Relaxed structures from a DFT study of NH2 adsorbed on amorphous HfO2 with 6.7 F per nm²

They can include metastable forms and reference structures, such as a clean host or a free molecule. Learned potentials proposed many of the starting structures, and made any amorphous part.

A slab (F8H8Hf28NO55, net moment 1 μB), relaxed in r2SCAN+rVV10 with the first 49 atoms held:
100
Lattice="11.0452 0 0 -0.3012 10.8186 0 0 0 30" pbc="T T F"
H 3.936 6.808 5
O 4.146 7.473 5.655
H 0.503 1.544 6.021
H 2.618 3.776 6.006
O 1.034 0.885 6.479
O 1.971 3.436 6.627
H 6.892 8.544 6.691
O 1.544 9.102 6.869
O 9.528 8.735 7.066
Hf 3.057 7.979 7.209
H 4.377 10.627 7.22
O 2.018 6.307 7.3
O 4.565 9.685 7.311
O 6.901 8.257 7.61
Hf -0.088 9.996 7.559
O 10.165 4.413 7.75
Hf 2.333 1.742 7.914
O 4.261 1.958 7.916
Hf 1.026 4.792 7.981
H 6.879 6.044 7.958
O 9.872 0.572 8.287
O 6.962 5.309 8.578
O 7.571 2.533 8.751
Hf 8.725 8.243 8.782
O 1.72 0.124 8.932
Hf 5.617 9.168 9.042
O 1.548 3.061 9.13
Hf 8.717 4.309 9.109
O 3.958 7.954 9.117
Hf 5.618 2.347 9.356
O 9.403 6.454 9.389
O 10.53 9.066 9.431
O 5.564 0.263 9.567
Hf 8.797 1.012 9.78
O 7.66 9.826 9.836
O 0.983 5.385 9.872
O 5.046 4.194 9.951
O 6.887 7.56 9.973
O 9.74 2.813 10.215
Hf 6.206 5.764 10.69
O 1.466 8.172 10.661
Hf 0.733 10.249 10.7
Hf -0.152 6.857 10.828
Hf 0.517 3.438 10.92
O 7.726 4.499 10.956
O 4.279 2.079 11.061
O 6.846 1.814 11.203
Hf 3.387 7.977 11.179
O 5.192 9.052 11.168
O 9.955 0.185 11.264
O 0.986 1.502 11.35
O 4.186 6.149 11.362
O 10.291 5.048 11.61
O 2.785 10.201 11.584
Hf 5.148 0.307 11.656
Hf 7.387 8.712 11.735
Hf 4.024 3.966 11.799
O 9.412 8.122 11.805
O 2.038 4.129 12.177
O 6.862 6.84 12.39
O 6.684 10.444 12.52
Hf 7.376 3.161 12.627
O 5.767 4.374 12.655
O 0.43 9.902 12.723
O 0.398 6.864 12.93
Hf 10.748 1.076 12.991
O -0.044 3.158 13.241
O 2.966 8.102 13.233
O 8.814 1.79 13.326
O 3.765 2.78 13.527
O 4.45 0.134 13.58
Hf 10.285 5.134 13.591
O 8.295 4.743 13.761
Hf 10.139 8.615 13.754
Hf 2.227 10.12 13.761
O 7.899 8.68 13.897
O 1.541 1.204 14.028
O 6.435 1.839 14.118
Hf 1.9 3.335 14.118
Hf 7.86 0.183 14.188
Hf 7.502 6.622 14.244
O 9.573 10.52 14.343
O 3.295 5.236 14.366
Hf 1.89 6.871 14.399
O 9.491 6.827 14.619
F 5.477 7.183 14.72
O 0.831 5.04 14.845
Hf 4.591 1.663 14.917
O 0.95 8.629 14.866
F 3.302 0.018 15.64
F 5.226 3.667 15.63
Hf 4.624 5.59 15.751
F 2.843 2.729 15.876
F 6.736 10.694 15.943
F 6.778 5.678 15.953
F 3.158 7.111 16.063
N 5.123 1.46 17.159
H 5.714 0.724 17.547
F 4.247 5.275 17.594
H 4.807 2.101 17.887

A slab (F8H8Hf28NO55, net moment 1 μB), relaxed in r2SCAN+rVV10 with the first 49 atoms held:
100
Lattice="11.0452 0 0 -0.3012 10.8186 0 0 0 30" pbc="T T F"
H 3.936 6.808 5
O 4.146 7.473 5.655
H 0.503 1.544 6.021
H 2.618 3.776 6.006
O 1.034 0.885 6.479
O 1.971 3.436 6.627
H 6.892 8.544 6.691
O 1.544 9.102 6.869
O 9.528 8.735 7.066
Hf 3.057 7.979 7.209
H 4.377 10.627 7.22
O 2.018 6.307 7.3
O 4.565 9.685 7.311
O 6.901 8.257 7.61
Hf -0.088 9.996 7.559
O 10.165 4.413 7.75
Hf 2.333 1.742 7.914
O 4.261 1.958 7.916
Hf 1.026 4.792 7.981
H 6.879 6.044 7.958
O 9.872 0.572 8.287
O 6.962 5.309 8.578
O 7.571 2.533 8.751
Hf 8.725 8.243 8.782
O 1.72 0.124 8.932
Hf 5.617 9.168 9.042
O 1.548 3.061 9.13
Hf 8.717 4.309 9.109
O 3.958 7.954 9.117
Hf 5.618 2.347 9.356
O 9.403 6.454 9.389
O 10.53 9.066 9.431
O 5.564 0.263 9.567
Hf 8.797 1.012 9.78
O 7.66 9.826 9.836
O 0.983 5.385 9.872
O 5.046 4.194 9.951
O 6.887 7.56 9.973
O 9.74 2.813 10.215
Hf 6.206 5.764 10.69
O 1.466 8.172 10.661
Hf 0.733 10.249 10.7
Hf -0.152 6.857 10.828
Hf 0.517 3.438 10.92
O 7.726 4.499 10.956
O 4.279 2.079 11.061
O 6.846 1.814 11.203
Hf 3.387 7.977 11.179
O 5.192 9.052 11.168
O 9.955 0.185 11.264
O 0.986 1.502 11.35
O 4.186 6.149 11.362
O 10.291 5.048 11.61
O 2.785 10.201 11.584
Hf 5.148 0.307 11.656
Hf 7.387 8.712 11.735
Hf 4.024 3.966 11.799
O 9.412 8.122 11.805
O 2.038 4.129 12.177
O 6.862 6.84 12.39
O 6.684 10.444 12.52
Hf 7.376 3.161 12.627
O 5.767 4.374 12.655
O 0.43 9.902 12.723
O 0.398 6.864 12.93
Hf 10.748 1.076 12.991
O -0.045 3.158 13.241
O 2.966 8.103 13.233
O 8.814 1.79 13.326
O 3.765 2.78 13.527
O 4.45 0.133 13.58
Hf 10.285 5.134 13.591
O 8.295 4.743 13.761
Hf 10.139 8.615 13.754
Hf 2.227 10.12 13.761
O 7.899 8.68 13.897
O 1.541 1.204 14.028
O 6.434 1.839 14.117
Hf 1.9 3.335 14.117
Hf 7.86 0.183 14.188
Hf 7.502 6.622 14.244
O 9.573 10.52 14.343
O 3.295 5.236 14.365
Hf 1.89 6.872 14.399
O 9.491 6.827 14.619
F 5.477 7.183 14.72
O 0.831 5.04 14.845
Hf 4.591 1.663 14.916
O 0.95 8.629 14.866
F 3.302 0.018 15.64
F 5.227 3.668 15.629
Hf 4.624 5.59 15.751
F 2.842 2.729 15.876
F 6.733 10.696 15.942
F 6.778 5.678 15.953
F 3.158 7.111 16.063
N 5.119 1.466 17.161
H 5.708 0.732 17.554
F 4.247 5.273 17.593
H 4.802 2.112 17.883

A slab (F8H8Hf28NO55, net moment 1 μB), relaxed in r2SCAN+rVV10 with the first 49 atoms held:
100
Lattice="11.0452 0 0 -0.3012 10.8186 0 0 0 30" pbc="T T F"
H 3.936 6.808 5
O 4.146 7.473 5.655
H 0.503 1.544 6.021
H 2.618 3.776 6.006
O 1.034 0.885 6.479
O 1.971 3.436 6.627
H 6.892 8.544 6.691
O 1.544 9.102 6.869
O 9.528 8.735 7.066
Hf 3.057 7.979 7.209
H 4.377 10.627 7.22
O 2.018 6.307 7.3
O 4.565 9.685 7.311
O 6.901 8.257 7.61
Hf -0.088 9.996 7.559
O 10.165 4.413 7.75
Hf 2.333 1.742 7.914
O 4.261 1.958 7.916
Hf 1.026 4.792 7.981
H 6.879 6.044 7.958
O 9.872 0.572 8.287
O 6.962 5.309 8.578
O 7.571 2.533 8.751
Hf 8.725 8.243 8.782
O 1.72 0.124 8.932
Hf 5.617 9.168 9.042
O 1.548 3.061 9.13
Hf 8.717 4.309 9.109
O 3.958 7.954 9.117
Hf 5.618 2.347 9.356
O 9.403 6.454 9.389
O 10.53 9.066 9.431
O 5.564 0.263 9.567
Hf 8.797 1.012 9.78
O 7.66 9.826 9.836
O 0.983 5.385 9.872
O 5.046 4.194 9.951
O 6.887 7.56 9.973
O 9.74 2.813 10.215
Hf 6.206 5.764 10.69
O 1.466 8.172 10.661
Hf 0.733 10.249 10.7
Hf -0.152 6.857 10.828
Hf 0.517 3.438 10.92
O 7.726 4.499 10.956
O 4.279 2.079 11.061
O 6.846 1.814 11.203
Hf 3.387 7.977 11.179
O 5.192 9.052 11.168
O 10.111 0.285 11.214
O 0.884 1.431 11.37
O 4.166 6.146 11.357
O 10.31 5.017 11.598
O 2.72 10.194 11.571
Hf 5.264 0.34 11.694
Hf 4.049 3.948 11.831
O 9.399 8.161 11.799
Hf 7.345 8.696 11.816
O 2.04 4.029 12.154
O 6.836 6.814 12.401
Hf 7.388 3.173 12.627
O 6.735 10.442 12.601
O 5.78 4.416 12.662
O 0.386 9.889 12.733
O 0.397 6.832 12.914
Hf 10.727 1.044 13.145
O 2.972 8.084 13.233
O 8.819 1.798 13.253
O -0.017 3.129 13.267
O 4.393 0.124 13.522
O 3.783 2.734 13.529
Hf 10.311 5.099 13.599
O 8.329 4.702 13.741
Hf 2.212 10.069 13.726
Hf 10.101 8.563 13.775
O 7.887 8.551 13.945
O 1.53 1.185 14.035
O 6.366 1.922 13.954
Hf 1.947 3.3 14.15
Hf 7.494 6.547 14.254
O 9.502 10.46 14.311
Hf 7.802 0.381 14.416
O 3.314 5.151 14.362
Hf 1.903 6.843 14.412
O 9.505 6.755 14.63
O 0.865 5.024 14.842
F 5.484 7.098 14.792
O 0.935 8.573 14.857
Hf 4.614 1.548 14.951
F 2.94 10.755 15.6
N 6.078 0.017 15.806
F 5.191 3.484 15.789
Hf 4.641 5.457 15.776
H 5.274 9.952 15.826
F 2.869 2.589 15.879
F 6.771 5.507 15.919
F 8.41 1.321 16.009
F 3.183 7.044 16.036
H 6.441 0.172 16.744
F 4.204 5.269 17.605
